Relaxed structures from a DFT study of star-C4 adsorbed on Al/Ni-terminated NiAl(110)

They can include metastable forms and reference structures, such as a clean host or a free molecule. Learned potentials proposed many of the starting structures, and made any amorphous part.

A slab (Al32C4Ni32), relaxed in rev-vdW-DF2 with the first 32 atoms held:
68
Lattice="9.9787 0 0 -3.3262 9.408 0 0 0 20" pbc="T T F"
Ni 0 0 6
Al 2.495 0 6
Ni 4.989 0 6
Al 7.484 0 6
Al -0.832 2.352 6
Ni 1.663 2.352 6
Al 4.158 2.352 6
Ni 6.652 2.352 6
Ni -1.663 4.704 6
Al 0.832 4.704 6
Ni 3.326 4.704 6
Al 5.821 4.704 6
Al -2.495 7.056 6
Ni 0 7.056 6
Al 2.495 7.056 6
Ni 4.989 7.056 6
Al 0.832 1.176 8.037
Ni 3.326 1.176 8.037
Al 5.821 1.176 8.037
Ni 8.316 1.176 8.037
Ni 0 3.528 8.037
Al 2.495 3.528 8.037
Ni 4.989 3.528 8.037
Al 7.484 3.528 8.037
Al -0.832 5.88 8.037
Ni 1.663 5.88 8.037
Al 4.158 5.88 8.037
Ni 6.653 5.88 8.037
Ni -1.663 8.232 8.037
Al 0.832 8.232 8.037
Ni 3.326 8.232 8.037
Al 5.821 8.232 8.037
Ni 0.05 0.021 10.04
Al 2.532 0.017 10.023
Al 7.557 0.115 10.003
Al 4.154 2.311 10.023
Ni 1.649 2.361 10.04
Ni 3.323 4.65 10.04
Ni 8.312 4.707 10.007
Al 2.411 6.949 10.002
Ni 4.984 7.06 9.966
Ni 6.627 2.379 10.111
Al 9.129 2.365 10.101
Al 0.814 4.717 10.101
Al 5.815 4.747 10.111
Al 7.442 7.048 10.111
Ni -0.033 7.071 10.111
Ni 1.73 9.361 10.105
Ni 3.527 8.089 11.624
Ni 4.915 3.439 11.944
Ni -1.604 8.331 11.944
Ni 3.302 1.193 11.976
Ni -0.085 3.588 12.005
Ni 8.303 1.228 12.223
Al 0.838 1.274 12.211
Al 2.404 3.49 12.211
Al 7.405 3.645 12.166
Al -0.967 5.915 12.166
Ni 1.611 5.876 12.222
Ni 6.459 6.018 12.177
Al 5.727 1.206 12.314
Al 3.986 5.601 12.302
Al 0.771 8.311 12.315
Al 6.026 8.489 12.302
C 4.801 7.189 13.114
C 7.109 0.039 13.185
C 2.333 7.398 13.186
C 3.638 8.012 13.521

A slab (Al32C4Ni32), relaxed in rev-vdW-DF2 with the first 32 atoms held:
68
Lattice="9.9787 0 0 -3.3262 9.408 0 0 0 20" pbc="T T F"
Ni 0 0 6
Al 2.495 0 6
Ni 4.989 0 6
Al 7.484 0 6
Al -0.832 2.352 6
Ni 1.663 2.352 6
Al 4.158 2.352 6
Ni 6.652 2.352 6
Ni -1.663 4.704 6
Al 0.832 4.704 6
Ni 3.326 4.704 6
Al 5.821 4.704 6
Al -2.495 7.056 6
Ni 0 7.056 6
Al 2.495 7.056 6
Ni 4.989 7.056 6
Al 0.832 1.176 8.037
Ni 3.326 1.176 8.037
Al 5.821 1.176 8.037
Ni 8.316 1.176 8.037
Ni 0 3.528 8.037
Al 2.495 3.528 8.037
Ni 4.989 3.528 8.037
Al 7.484 3.528 8.037
Al -0.832 5.88 8.037
Ni 1.663 5.88 8.037
Al 4.158 5.88 8.037
Ni 6.653 5.88 8.037
Ni -1.663 8.232 8.037
Al 0.832 8.232 8.037
Ni 3.326 8.232 8.037
Al 5.821 8.232 8.037
Al 7.502 0.015 10.025
Al 4.114 2.291 10.009
Al 9.139 2.33 10.025
Al 0.839 4.721 10.042
Al 5.863 4.766 10.009
Al 2.481 7.044 10.042
Ni -0.037 7.082 10.009
Al 2.514 0.021 10.09
Ni 5.022 0.013 10.089
Ni 1.653 2.363 10.062
Ni 6.614 2.379 10.098
Ni 3.32 4.708 10.054
Ni 8.314 4.67 10.089
Al 7.471 7.032 10.089
Ni 4.976 7.062 10.062
Ni -3.301 9.391 10.051
Ni 4.841 3.633 11.74
Ni 0.006 3.51 11.925
Ni 1.571 5.945 11.948
Ni 3.346 8.232 11.925
Ni 8.413 1.108 11.954
Ni -1.639 8.216 11.98
Al -0.837 5.878 12.148
Al 0.833 8.239 12.148
Al 0.882 1.149 12.194
Ni 3.393 1.245 12.178
Ni 6.611 5.795 12.177
Al 5.864 8.194 12.194
Al 6.006 1.071 12.285
Al 7.644 3.389 12.284
Al 2.326 3.503 12.377
Al 4.128 6.047 12.379
C 4.721 2.204 13.242
C 6.148 4.225 13.242
C 3.725 4.422 13.401
C 4.887 3.601 13.664

A slab (Al32C4Ni32), relaxed in rev-vdW-DF2 with the first 32 atoms held:
68
Lattice="9.9787 0 0 -3.3262 9.408 0 0 0 20" pbc="T T F"
Ni 0 0 6
Al 2.495 0 6
Ni 4.989 0 6
Al 7.484 0 6
Al -0.832 2.352 6
Ni 1.663 2.352 6
Al 4.158 2.352 6
Ni 6.652 2.352 6
Ni -1.663 4.704 6
Al 0.832 4.704 6
Ni 3.326 4.704 6
Al 5.821 4.704 6
Al -2.495 7.056 6
Ni 0 7.056 6
Al 2.495 7.056 6
Ni 4.989 7.056 6
Al 0.832 1.176 8.037
Ni 3.326 1.176 8.037
Al 5.821 1.176 8.037
Ni 8.316 1.176 8.037
Ni 0 3.528 8.037
Al 2.495 3.528 8.037
Ni 4.989 3.528 8.037
Al 7.484 3.528 8.037
Al -0.832 5.88 8.037
Ni 1.663 5.88 8.037
Al 4.158 5.88 8.037
Ni 6.653 5.88 8.037
Ni -1.663 8.232 8.037
Al 0.832 8.232 8.037
Ni 3.326 8.232 8.037
Al 5.821 8.232 8.037
Al 2.502 0.011 10.038
Ni 1.664 2.334 10.005
Al 9.134 2.368 10.034
Al 0.82 4.696 10.045
Al 2.514 7.049 10.034
Al -2.457 7.109 9.989
Ni 1.647 9.403 10.005
Al 4.154 9.395 10.044
Ni 9.966 0.01 10.055
Al 4.152 2.344 10.058
Ni 6.643 2.361 10.085
Ni 3.339 4.699 10.086
Al 5.796 4.668 10.078
Ni 8.278 4.726 10.127
Ni 0.014 7.047 10.055
Ni 5.023 7.028 10.128
Ni 0.057 3.462 11.929
Ni 6.742 6.005 11.851
Ni -1.619 8.294 11.938
Ni 3.246 8.264 11.929
Ni 3.319 1.165 11.981
Ni 8.305 1.195 11.952
Ni 1.685 5.876 11.952
Ni 4.891 3.39 12.145
Al 5.81 1.124 12.164
Al 0.838 1.17 12.174
Al 2.449 3.5 12.163
Al 0.824 8.236 12.175
Al 7.556 3.477 12.313
Al -0.696 5.866 12.305
Al 4.086 5.932 12.314
Al 5.763 8.355 12.304
C 5.634 4.447 13.322
C 7.793 5.262 13.437
C 5.694 6.75 13.437
C 6.432 5.566 13.76

A slab (Al32C4Ni32), relaxed in rev-vdW-DF2 with the first 32 atoms held:
68
Lattice="9.9787 0 0 -3.3262 9.408 0 0 0 20" pbc="T T F"
Ni 0 0 6
Al 2.495 0 6
Ni 4.989 0 6
Al 7.484 0 6
Al -0.832 2.352 6
Ni 1.663 2.352 6
Al 4.158 2.352 6
Ni 6.652 2.352 6
Ni -1.663 4.704 6
Al 0.832 4.704 6
Ni 3.326 4.704 6
Al 5.821 4.704 6
Al -2.495 7.056 6
Ni 0 7.056 6
Al 2.495 7.056 6
Ni 4.989 7.056 6
Al 0.832 1.176 8.037
Ni 3.326 1.176 8.037
Al 5.821 1.176 8.037
Ni 8.316 1.176 8.037
Ni 0 3.528 8.037
Al 2.495 3.528 8.037
Ni 4.989 3.528 8.037
Al 7.484 3.528 8.037
Al -0.832 5.88 8.037
Ni 1.663 5.88 8.037
Al 4.158 5.88 8.037
Ni 6.653 5.88 8.037
Ni -1.663 8.232 8.037
Al 0.832 8.232 8.037
Ni 3.326 8.232 8.037
Al 5.821 8.232 8.037
Ni 0.004 0.054 10.04
Ni 1.676 2.342 10.04
Al -0.828 2.393 10.023
Al 5.748 4.589 10.001
Al 0.794 4.687 10.022
Ni 3.277 4.683 10.04
Ni 4.995 7.053 9.966
Al -2.41 7.162 10.004
Ni 1.667 9.405 10.008
Al 4.176 2.339 10.1
Ni 6.678 2.325 10.112
Ni 8.248 4.751 10.105
Ni 0.034 7.042 10.111
Al 2.537 7.064 10.112
Al -0.814 9.395 10.101
Al 4.164 9.366 10.111
Ni 6.448 6.02 11.623
Ni 8.39 1.264 11.944
Ni 1.603 5.78 11.944
Ni 3.411 1.116 12.005
Ni 0.024 3.511 11.976
Al 5.9 1.06 12.166
Al 0.923 1.215 12.212
Al 2.489 3.429 12.21
Ni 5.004 3.479 12.219
Ni 3.524 8.095 12.179
Ni -1.608 8.24 12.223
Al 0.97 8.197 12.166
Al 7.578 3.497 12.316
Al 3.95 5.624 12.305
Al -0.773 5.802 12.313
Al 5.996 8.509 12.302
C 5.176 6.923 13.114
C 6.198 4.666 13.186
C -2.335 6.719 13.183
C 6.341 6.102 13.52

A slab (Al32C4Ni32), relaxed in rev-vdW-DF2 with the first 32 atoms held:
68
Lattice="9.9787 0 0 -3.3262 9.408 0 0 0 20" pbc="T T F"
Ni 0 0 6
Al 2.495 0 6
Ni 4.989 0 6
Al 7.484 0 6
Al -0.832 2.352 6
Ni 1.663 2.352 6
Al 4.158 2.352 6
Ni 6.652 2.352 6
Ni -1.663 4.704 6
Al 0.832 4.704 6
Ni 3.326 4.704 6
Al 5.821 4.704 6
Al -2.495 7.056 6
Ni 0 7.056 6
Al 2.495 7.056 6
Ni 4.989 7.056 6
Al 0.832 1.176 8.037
Ni 3.326 1.176 8.037
Al 5.821 1.176 8.037
Ni 8.316 1.176 8.037
Ni 0 3.528 8.037
Al 2.495 3.528 8.037
Ni 4.989 3.528 8.037
Al 7.484 3.528 8.037
Al -0.832 5.88 8.037
Ni 1.663 5.88 8.037
Al 4.158 5.88 8.037
Ni 6.653 5.88 8.037
Ni -1.663 8.232 8.037
Al 0.832 8.232 8.037
Ni 3.326 8.232 8.037
Al 5.821 8.232 8.037
Al 2.48 0 10.035
Al 9.126 2.357 10.024
Al 5.816 4.718 10.035
Al -2.491 7.053 10.027
Al 2.483 7.074 10.024
Ni 5.002 7.057 10.005
Al 4.176 9.395 10.027
Ni 6.656 9.395 10.005
Ni 4.969 0.03 10.058
Ni 1.655 2.371 10.09
Al 4.129 2.373 10.123
Ni 6.618 2.361 10.058
Al 0.802 4.725 10.059
Ni 3.305 4.705 10.09
Ni 8.284 4.69 10.081
Ni 0.003 7.091 10.081
Ni 8.396 1.176 11.941
Ni 3.353 8.156 11.941
Al 6.021 1.035 12.047
Ni -0.114 3.531 11.969
Ni 6.672 5.921 11.956
Ni 1.622 5.987 11.969
Ni -1.695 8.2 11.956
Ni 3.118 1.104 12.052
Ni 4.988 3.748 12.052
Al 0.759 1.175 12.155
Al 2.295 3.669 12.25
Al -0.852 5.894 12.211
Al 4.135 5.949 12.155
Al 5.821 8.232 12.162
Al 7.456 3.512 12.409
Al 0.837 8.264 12.409
C 3.666 2.7 13.147
C 4.487 0.53 13.385
C 5.985 2.649 13.385
C 4.764 1.923 13.655
